Relaxed structures: I41md NbP(103) on Fm-3m RbF(100)

5 cells of NbP(103) on 8 of RbF(100), with [3-1-1] along [011]; the film is strained by +2.0% and −3.1% in the plane and +0.7% along its normal. The learned potential PET-MAD placed the film on the substrate, for up to three pairs of terminations. DFT then relaxed up to 6 Å on each side of the interface, with the rest of the substrate held and the rest of the film rigid, and the same atoms of each slab alone.

The interface (56 F, 50 Nb, 50 P and 56 Rb atoms), relaxed in r2SCAN+rVV10:
212
Lattice="-7.9028 0 0 -3.9514 -15.8057 0 0 0 44.8" pbc="T T F"
F -9.879 -13.831 7.042
F -5.927 -13.831 7.042
Rb -7.903 -11.854 6.988
Rb -3.951 -11.854 6.988
F -9.879 -9.879 7.042
F -5.927 -9.879 7.042
Rb -7.903 -7.902 6.988
Rb -3.951 -7.902 6.988
F -5.927 -5.928 7.042
F -1.976 -5.928 7.042
Rb -7.903 -3.951 6.988
Rb -3.951 -3.951 6.988
F -5.927 -1.976 7.042
F -1.976 -1.976 7.042
Rb -3.951 0.001 6.988
Rb 0 0.001 6.988
F -7.902 -15.801 9.763
F -3.951 -15.801 9.763
Rb -9.869 -13.821 9.793
Rb -5.917 -13.821 9.793
F -7.902 -11.85 9.763
F -3.951 -11.85 9.763
Rb -9.869 -9.87 9.793
Rb -5.917 -9.87 9.793
F -7.902 -7.898 9.763
F -3.951 -7.898 9.763
Rb -5.917 -5.918 9.793
Rb -1.966 -5.918 9.793
F -7.902 -3.947 9.763
F -3.951 -3.947 9.763
Rb -5.917 -1.967 9.793
Rb -1.966 -1.967 9.793
F -9.879 -13.83 12.588
F -5.927 -13.83 12.588
Rb -7.903 -11.854 12.588
Rb -3.951 -11.854 12.588
F -9.879 -9.879 12.588
F -5.927 -9.879 12.588
Rb -7.903 -7.903 12.588
Rb -3.951 -7.903 12.588
F -5.927 -5.927 12.588
F -1.976 -5.927 12.588
Rb -7.903 -3.951 12.588
Rb -3.951 -3.951 12.588
F -5.927 -1.976 12.588
F -1.976 -1.976 12.588
Rb -3.951 0 12.588
Rb 0 0 12.588
Rb -9.879 -13.83 15.383
Rb -5.927 -13.83 15.383
F -7.903 -11.854 15.383
F -3.951 -11.854 15.383
Rb -9.879 -9.879 15.383
Rb -5.927 -9.879 15.383
F -7.903 -7.903 15.383
F -3.951 -7.903 15.383
Rb -5.927 -5.927 15.383
Rb -1.976 -5.927 15.383
F -7.903 -3.951 15.383
F -3.951 -3.951 15.383
Rb -5.927 -1.976 15.383
Rb -1.976 -1.976 15.383
F -3.951 0 15.383
F 0 0 15.383
F -9.879 -13.83 18.177
F -5.927 -13.83 18.177
Rb -7.903 -11.854 18.177
Rb -3.951 -11.854 18.177
F -9.879 -9.879 18.177
F -5.927 -9.879 18.177
Rb -7.903 -7.903 18.177
Rb -3.951 -7.903 18.177
F -5.927 -5.927 18.177
F -1.976 -5.927 18.177
Rb -7.903 -3.951 18.177
Rb -3.951 -3.951 18.177
F -5.927 -1.976 18.177
F -1.976 -1.976 18.177
Rb -3.951 0 18.177
Rb 0 0 18.177
Rb -9.893 -13.806 20.908
Rb -5.886 -13.841 20.936
Rb -5.894 -9.877 20.911
F -7.902 -7.922 20.946
Rb -5.933 -5.948 20.949
Rb -1.961 -5.926 20.938
Rb -5.939 -2.009 20.92
F -7.985 -15.799 21.034
F -7.92 -11.924 20.976
F -3.917 -11.911 21.034
Rb -9.894 -9.86 20.969
F -3.94 -7.889 20.961
F -7.888 -3.89 21.028
F -3.966 -3.887 20.986
Rb -1.954 -1.956 20.961
F -7.808 -0.005 21.154
F -5.883 -9.841 23.54
F -5.927 -13.785 23.58
F -9.88 -9.985 23.636
F -1.962 -5.973 23.601
F -5.967 -5.82 23.577
F -2.068 -1.967 23.624
Rb -7.782 -11.708 23.742
Rb -7.787 -15.73 23.791
Rb -7.888 -7.902 23.769
Rb -3.85 -4.098 23.79
Rb -3.928 -7.907 23.869
Rb -4.052 -11.733 24.029
Rb -8.027 -4.032 23.968
Rb -4.233 -15.799 24.195
F -9.812 -14.5 25.282
F -6.528 -1.907 25.289
P -7.36 -13.442 26.841
P -6.625 -10.323 26.846
P -5.839 -7.231 26.848
P -5.058 -4.113 26.915
P -4.226 -0.861 26.95
Nb -9.522 -14.642 27.316
Nb -6.378 -2.093 27.322
P -4.122 -14.272 27.436
P -3.242 -11.144 27.4
P -2.459 -8.002 27.376
P -1.67 -4.802 27.396
P -0.967 -1.646 27.436
Nb -8.659 -11.521 27.604
Nb -7.899 -8.392 27.624
Nb -7.094 -5.294 27.611
Nb -6.28 -15.434 28.048
Nb -5.454 -12.262 28.042
Nb -4.653 -9.139 28.015
Nb -3.852 -6.001 28.031
Nb -3.113 -2.818 28.036
P -9.453 -13.099 29.346
P -7.08 -3.552 29.349
P -6.285 -0.426 29.251
P -8.67 -9.899 29.443
P -7.887 -6.741 29.45
Nb -3.746 -14.265 29.931
P -6.231 -13.79 29.948
Nb -2.957 -11.104 29.934
P -5.438 -10.624 29.946
Nb -2.178 -7.926 29.94
P -4.657 -7.47 29.937
Nb -1.38 -4.751 29.933
P -3.864 -4.308 29.938
Nb -0.585 -1.593 29.933
P -3.07 -1.15 29.948
Nb -8.425 -14.979 30.577
Nb -7.63 -11.82 30.587
Nb -6.834 -8.646 30.603
Nb -6.046 -5.471 30.583
Nb -5.263 -2.308 30.568
P -3.728 -12.604 31.849
P -4.517 -15.759 31.853
P -2.941 -9.438 31.85
P -2.149 -6.27 31.851
P -1.356 -3.108 31.851
Nb -5.901 -13.782 32.472
P -8.402 -13.302 32.48
Nb -5.111 -10.621 32.472
P -7.612 -10.14 32.48
Nb -4.321 -7.46 32.472
P -6.822 -6.979 32.48
Nb -3.53 -4.299 32.472
P -6.031 -3.818 32.48
Nb -2.74 -1.138 32.472
P -5.241 -0.657 32.48
Nb -10.591 -14.49 33.11
Nb -9.8 -11.328 33.11
Nb -9.01 -8.167 33.11
Nb -8.22 -5.006 33.11
Nb -7.429 -1.845 33.11
P -6.66 -15.283 34.375
P -5.869 -12.121 34.375
P -5.079 -8.96 34.375
P -4.289 -5.799 34.375
P -3.499 -2.638 34.375
Nb -8.072 -13.303 35.012
P -10.606 -12.825 34.968
Nb -7.281 -10.142 35.012
P -9.816 -9.664 34.968
Nb -6.491 -6.981 35.012
P -9.025 -6.503 34.968
Nb -5.701 -3.82 35.012
P -8.235 -3.341 34.968
Nb -4.911 -0.658 35.012
P -7.445 -0.18 34.968
Nb -4.888 -14.016 35.731
Nb -4.097 -10.855 35.731
Nb -3.307 -7.694 35.731
Nb -2.517 -4.532 35.731
Nb -1.726 -1.371 35.731
P -8.903 -14.781 36.967
P -8.113 -11.62 36.967
P -7.322 -8.459 36.967
P -6.532 -5.298 36.967
P -5.742 -2.137 36.967
Nb -10.236 -12.802 37.336
Nb -9.446 -9.641 37.336
Nb -8.656 -6.48 37.336
Nb -7.866 -3.319 37.336
Nb -7.075 -0.158 37.336
Nb -6.911 -13.572 37.745
Nb -6.121 -10.411 37.745
Nb -5.331 -7.25 37.745
Nb -4.54 -4.089 37.745
Nb -3.75 -0.927 37.745
P -5.463 -15.597 37.853
P -4.673 -12.436 37.853
P -3.882 -9.275 37.853
P -3.092 -6.114 37.853
P -2.302 -2.953 37.853

The strained slab of I41md NbP(103) alone (50 Nb and 50 P atoms), relaxed in r2SCAN+rVV10:
100
Lattice="-7.9028 0 0 -3.9514 -15.8057 0 0 0 24" pbc="T T F"
P -7.428 -13.508 6.494
P -6.638 -10.346 6.494
P -5.847 -7.185 6.494
P -5.057 -4.024 6.494
P -4.267 -0.863 6.494
P -4.046 -14.308 7.052
P -3.256 -11.146 7.052
P -2.465 -7.985 7.052
P -1.675 -4.824 7.052
P -0.885 -1.663 7.052
Nb -9.469 -14.712 7.23
Nb -8.679 -11.551 7.23
Nb -7.889 -8.39 7.23
Nb -7.098 -5.229 7.23
Nb -6.308 -2.067 7.23
Nb -6.239 -15.456 7.642
Nb -5.449 -12.295 7.642
Nb -4.659 -9.134 7.642
Nb -3.869 -5.973 7.642
Nb -3.078 -2.812 7.642
P -9.463 -13.055 9.059
P -8.672 -9.894 9.059
P -7.882 -6.733 9.059
P -7.092 -3.572 9.059
P -6.302 -0.41 9.059
Nb -3.759 -14.243 9.585
P -6.236 -13.789 9.566
Nb -2.969 -11.082 9.585
P -5.445 -10.628 9.566
Nb -2.179 -7.921 9.585
P -4.655 -7.467 9.566
Nb -1.389 -4.76 9.585
P -3.865 -4.306 9.566
Nb -0.598 -1.599 9.585
P -3.075 -1.145 9.566
Nb -8.418 -14.965 10.229
Nb -7.628 -11.804 10.228
Nb -6.837 -8.643 10.229
Nb -6.047 -5.481 10.229
Nb -5.257 -2.32 10.229
P -4.53 -15.752 11.499
P -3.74 -12.591 11.499
P -2.949 -9.429 11.499
P -2.159 -6.268 11.499
P -1.369 -3.107 11.499
Nb -5.907 -13.778 12.112
P -8.408 -13.297 12.12
Nb -5.117 -10.617 12.112
P -7.618 -10.136 12.12
Nb -4.327 -7.455 12.112
P -6.828 -6.975 12.12
Nb -3.536 -4.294 12.112
P -6.037 -3.814 12.12
Nb -2.746 -1.133 12.112
P -5.247 -0.653 12.12
Nb -10.597 -14.485 12.751
Nb -9.806 -11.324 12.751
Nb -9.016 -8.163 12.751
Nb -8.226 -5.002 12.751
Nb -7.436 -1.841 12.751
P -6.666 -15.278 14.016
P -5.875 -12.117 14.016
P -5.085 -8.956 14.016
P -4.295 -5.795 14.016
P -3.505 -2.634 14.016
P -10.612 -12.82 14.608
P -9.822 -9.659 14.608
P -9.032 -6.498 14.608
P -8.241 -3.337 14.608
P -7.451 -0.176 14.608
Nb -8.078 -13.299 14.653
Nb -7.287 -10.137 14.653
Nb -6.497 -6.976 14.653
Nb -5.707 -3.815 14.653
Nb -4.917 -0.654 14.653
Nb -4.894 -14.011 15.372
Nb -4.103 -10.85 15.372
Nb -3.313 -7.689 15.372
Nb -2.523 -4.528 15.372
Nb -1.732 -1.367 15.372
P -8.909 -14.777 16.608
P -8.119 -11.616 16.608
P -7.329 -8.454 16.608
P -6.538 -5.293 16.608
P -5.748 -2.132 16.608
Nb -10.242 -12.798 16.976
Nb -9.452 -9.637 16.976
Nb -8.662 -6.476 16.976
Nb -7.872 -3.314 16.976
Nb -7.081 -0.153 16.976
Nb -6.917 -13.568 17.385
Nb -6.127 -10.406 17.385
Nb -5.337 -7.245 17.385
Nb -4.546 -4.084 17.385
Nb -3.756 -0.923 17.385
P -5.469 -15.593 17.494
P -4.679 -12.432 17.494
P -3.888 -9.271 17.494
P -3.098 -6.11 17.494
P -2.308 -2.949 17.494
